Relaxed structures: Si0.625Ge0.375/Si0.8125Ge0.1875 on Si0.75Ge0.25(001)

Each layer is strained to the substrate's lattice, and an alloy is one quasirandom cell.

A superlattice of the two layers (Ge25Si71), relaxed in r2SCAN:
96
Lattice="7.7584 0 0 0 7.7584 0 0 0 32.9272" pbc="T T T"
Si 0.003 0.001 0.717
Ge 3.877 0.001 0.719
Si 0.043 3.877 0.698
Ge 3.833 3.877 0.699
Si 5.849 0.023 2.085
Si 1.909 3.879 2.119
Ge 5.849 3.852 2.072
Si 1.91 7.757 2.097
Si 1.922 1.93 3.457
Si 5.835 1.916 3.472
Si 1.923 5.828 3.451
Ge 5.833 5.841 3.478
Si 0.001 1.93 4.844
Si 3.877 1.929 4.781
Si 3.843 5.827 4.803
Si 0.035 5.825 4.856
Ge 3.873 0.003 6.202
Si 0.027 3.88 6.183
Ge 3.848 3.874 6.171
Si 0.005 7.755 6.21
Si 1.913 0.022 7.578
Si 1.912 3.856 7.577
Ge 5.844 3.912 7.574
Si 5.844 7.729 7.576
Si 1.921 1.936 8.929
Ge 5.836 1.913 8.957
Ge 1.948 5.822 8.952
Si 5.81 5.846 8.982
Ge 3.841 1.933 10.328
Si 3.895 5.83 10.338
Ge 0.039 1.933 10.394
Ge 7.74 5.828 10.401
Ge 3.852 3.904 11.741
Si 0.012 0.005 11.806
Si 0.025 3.877 11.776
Ge 3.868 7.737 11.772
Si 5.838 0.027 13.14
Si 1.92 3.888 13.154
Ge 5.839 3.853 13.15
Si 1.921 7.752 13.175
Si 1.938 1.948 14.507
Si 5.82 1.908 14.54
Si 1.932 5.812 14.518
Ge 5.826 5.853 14.542
Si 0.008 1.936 15.879
Si 3.87 1.937 15.872
Si 0.034 5.823 15.907
Si 3.845 5.823 15.889
Si 0.042 0.005 17.24
Si 3.838 0.002 17.229
Si 3.894 3.878 17.221
Si 7.744 3.876 17.232
Si 1.944 0.006 18.63
Ge 1.944 3.873 18.617
Si 5.815 3.901 18.582
Ge 5.815 7.736 18.579
Si 1.945 1.919 20.005
Ge 5.815 1.965 19.988
Si 1.944 5.839 19.991
Si 5.816 5.795 19.972
Si 3.887 5.818 21.336
Si 7.752 5.818 21.322
Si 0.022 1.94 21.356
Si 3.859 1.94 21.372
Si 0.002 3.888 22.685
Si 3.879 3.888 22.703
Si 3.886 7.749 22.702
Si 7.754 7.749 22.684
Si 1.933 3.908 24.032
Si 5.828 3.88 24.05
Si 1.933 7.729 24.032
Si 5.828 7.757 24.05
Ge 1.915 1.943 25.399
Si 5.844 1.936 25.399
Si 1.916 5.815 25.398
Si 5.844 5.822 25.398
Ge 3.908 1.94 26.805
Si 7.733 1.94 26.796
Si 0.002 5.818 26.767
Ge 3.878 5.818 26.775
Si 7.734 3.889 28.129
Si 0.019 7.75 28.126
Si 3.905 3.89 28.182
Si 3.859 7.749 28.179
Ge 1.927 3.882 29.529
Si 5.833 3.911 29.521
Ge 5.832 7.725 29.523
Si 1.925 7.754 29.517
Si 1.927 1.908 30.894
Ge 5.832 1.967 30.916
Si 1.927 5.849 30.905
Si 5.833 5.793 30.927
Si 3.844 1.934 32.245
Si 3.872 5.823 32.237
Si 0.036 1.935 32.292
Si 0.009 5.822 32.285
